Relaxed point defects in HgMg3Te4 (I-42m)

Each is one defect in a periodic cell, named by the atoms that it adds and removes. Nearby atoms may have rearranged, and its site needn't be the most stable one. Unless it was free, the lattice is the bulk crystal's, which may come from another functional.

Mg in place of one Te atom (Hg6Mg19Te23, charge +3, atomic moments summing to 0.6 μB), relaxed in r2SCAN:
48
Lattice="3.2449 -9.7348 -6.4909 3.2449 9.7348 -6.4909 9.7348 -3.2449 6.4909" pbc="T T T"
Mg 6.596 -3.193 -9.873
Mg 10.137 -0.357 -9.397
Mg 5.471 4.421 -8.562
Te 4.981 1.608 -8.329
Te 5.019 -4.838 -8.228
Te 8.166 -1.688 -8.126
Mg 7.023 -6.071 -6.867
Mg 6.597 0.034 -6.607
Hg 9.878 -3.313 -6.458
Hg 3.47 -3.277 -6.442
Hg 9.589 3.343 -6.344
Mg 14.589 -1.665 -4.94
Te 5.04 -1.561 -4.912
Te 11.57 -1.589 -4.853
Te 5.008 4.856 -4.936
Te 8.213 -4.844 -4.758
Te 8.145 1.516 -4.833
Te 14.671 -4.605 -4.732
Mg 9.85 -6.568 -3.302
Mg 3.346 -0.107 -3.277
Mg 6.541 3.169 -3.275
Mg 6.546 -3.179 -3.238
Mg 9.867 0.007 -3.23
Mg 12.792 -3.411 -2.989
Te 1.94 -2.102 -1.836
Te 7.985 -7.921 -1.727
Te 8.27 -1.646 -1.68
Te 11.489 1.666 -1.669
Te 8.188 4.808 -1.673
Te 4.906 -4.796 -1.645
Te 4.925 1.549 -1.64
Te 11.28 -5.043 -1.457
Te 11.418 -11.159 -1.414
Hg 12.26 5.351 -1.241
Mg 9.558 -9.45 -0.151
Mg 9.753 -3.25 0.019
Hg 12.95 -0.097 0.031
Hg 6.829 0.146 -0.046
Mg 9.938 3.411 -0.005
Mg 3.588 -3.203 0.211
Te 11.518 -8.396 1.598
Te 8.396 1.726 1.643
Te 8.135 -4.799 1.66
Te 11.395 -1.723 1.691
Te 5.163 -1.537 1.689
Mg 9.757 -6.589 2.954
Mg 9.841 -0.013 3.28
Mg 6.636 -3.199 3.425

Hg in place of one Te atom (Hg7Mg18Te23, charge +2), relaxed in r2SCAN:
48
Lattice="3.2449 -9.7348 -6.4909 3.2449 9.7348 -6.4909 9.7348 -3.2449 6.4909" pbc="T T T"
Mg 6.489 -3.298 -9.772
Mg 9.952 -0.219 -9.457
Mg 6.293 3.482 -9.475
Te 4.85 -4.876 -8.136
Te 8.025 -1.622 -8.135
Te 4.895 1.569 -8.147
Mg 6.75 -6.213 -6.722
Hg 9.816 -3.199 -6.551
Hg 3.269 -3.137 -6.489
Mg 6.486 0.013 -6.476
Mg 12.997 -0.044 -6.45
Mg 6.434 6.491 -6.438
Hg 9.72 3.248 -6.333
Te 14.532 -4.927 -4.819
Te 8.132 -4.847 -4.79
Te 4.898 -1.564 -4.823
Te 11.357 -1.574 -4.833
Te 8.062 1.58 -4.817
Te 4.885 4.851 -4.846
Hg 5.76 -7.222 -3.969
Mg 12.952 -3.215 -3.265
Mg 3.234 0.04 -3.273
Mg 9.667 6.482 -3.308
Mg 9.789 -6.498 -3.23
Mg 6.491 -3.178 -3.234
Mg 9.728 0.021 -3.215
Mg 6.466 3.222 -3.231
Te 11.279 -11.318 -1.717
Te 11.343 -4.821 -1.658
Te 1.679 -1.701 -1.715
Te 11.345 1.667 -1.661
Te 8.134 4.82 -1.66
Te 8.17 -8.089 -1.574
Te 4.897 -4.787 -1.577
Te 8.15 -1.641 -1.635
Te 4.842 1.605 -1.614
Hg 12.551 6.048 -0.446
Mg 9.737 -3.249 -0.016
Hg 6.574 0.007 0.016
Hg 12.951 0 -0.021
Mg 9.705 3.2 -0.005
Te 11.392 -8.154 1.584
Te 11.338 -1.659 1.615
Te 4.806 -1.605 1.603
Te 8.16 -4.819 1.668
Te 8.152 1.629 1.681
Mg 9.745 -6.547 3.176
Mg 9.779 -0.032 3.215

Hg in place of one Te atom (Hg7Mg18Te23, charge -2), relaxed in r2SCAN:
48
Lattice="3.2449 -9.7348 -6.4909 3.2449 9.7348 -6.4909 9.7348 -3.2449 6.4909" pbc="T T T"
Mg 6.391 -3.157 -9.88
Mg 9.269 0.382 -9.393
Mg 6.868 2.693 -9.448
Te 4.853 -4.854 -8.305
Te 8.025 -1.719 -8.087
Te 4.784 1.479 -8.048
Mg 6.698 -6.334 -6.847
Mg 6.45 -0.097 -6.478
Hg 3.238 -3.432 -6.409
Hg 9.847 -3.224 -6.409
Hg 3.57 -9.24 -6.08
Te 8.126 1.565 -4.961
Hg 5.487 -7.579 -4.896
Te 8.149 -4.886 -4.894
Te 14.465 -4.878 -4.944
Te 4.863 4.926 -4.903
Te 4.874 -1.685 -4.823
Te 11.452 -1.557 -4.772
Mg 6.536 3.247 -3.412
Mg 9.711 -6.552 -3.27
Mg 3.172 -0.091 -3.259
Mg 9.666 -0.033 -3.256
Mg 12.931 -3.388 -3.222
Mg 6.48 -3.34 -3.248
Te 4.933 1.604 -1.866
Te 11.246 -11.34 -1.759
Te 8.106 4.866 -1.763
Te 1.557 -1.667 -1.704
Te 11.306 1.636 -1.724
Te 11.282 -4.957 -1.572
Te 4.827 -4.84 -1.569
Te 8.075 -1.686 -1.628
Te 8.215 -8.162 -1.548
Mg 3.182 -3.132 -0.06
Mg 9.713 3.282 -0.1
Mg 9.873 -9.785 0.022
Hg 6.635 -6.382 -0.021
Mg 9.692 -3.289 0.005
Hg 12.901 0.009 0.003
Hg 6.345 -0.029 0.058
Te 8.105 1.659 1.535
Te 11.276 -1.674 1.645
Te 4.514 -1.399 1.714
Te 11.589 -8.453 1.796
Te 8.151 -4.819 1.758
Mg 6.327 -3.067 3.144
Mg 9.888 -6.628 3.183
Mg 9.62 -0.02 3.2

Hg in place of one Te atom (Hg7Mg18Te23, charge -1, atomic moments summing to 0.3 μB), relaxed in r2SCAN:
48
Lattice="3.2449 -9.7348 -6.4909 3.2449 9.7348 -6.4909 9.7348 -3.2449 6.4909" pbc="T T T"
Hg 6.113 1.145 -11.914
Mg 6.454 -3.213 -9.856
Mg 6.382 3.016 -9.887
Mg 9.854 -0.184 -9.57
Te 4.847 -4.86 -8.257
Te 8.067 -1.697 -8.109
Te 4.834 1.519 -8.098
Mg 6.606 -6.335 -6.709
Mg 6.493 -0.045 -6.5
Hg 9.848 -3.233 -6.441
Te 8.149 -4.892 -4.879
Te 14.569 -4.884 -4.934
Te 8.106 1.557 -4.876
Te 4.908 4.886 -4.901
Te 4.883 -1.623 -4.845
Te 11.468 -1.573 -4.812
Hg 5.659 -7.964 -4.725
Mg 9.726 -6.557 -3.278
Mg 12.987 -3.372 -3.257
Mg 6.47 -3.318 -3.294
Mg 6.501 3.231 -3.314
Mg 3.152 -0.11 -3.216
Mg 9.74 -0.034 -3.249
Te 4.794 -5.019 -1.812
Te 4.849 1.618 -1.759
Te 11.293 -11.35 -1.702
Te 11.283 -4.89 -1.657
Te 8.093 -1.685 -1.686
Te 11.335 1.638 -1.68
Te 8.135 4.828 -1.705
Te 8.199 -8.168 -1.593
Te 1.535 -1.498 -1.492
Mg 3.171 -3.289 -0.221
Mg 9.837 -9.734 -0.004
Hg 6.492 -6.492 -0.023
Hg 12.977 -6.514 -0.008
Mg 9.706 -3.258 -0.034
Hg 6.425 -0.013 -0.002
Hg 12.941 -0.013 0.016
Mg 9.745 3.253 -0.041
Te 4.78 -1.747 1.54
Te 8.135 -4.861 1.629
Te 11.304 -1.692 1.635
Te 8.127 1.629 1.575
Te 11.325 -8.081 1.699
Mg 6.483 -3.232 3.195
Mg 9.666 -0.047 3.213
Mg 9.796 -6.379 3.346
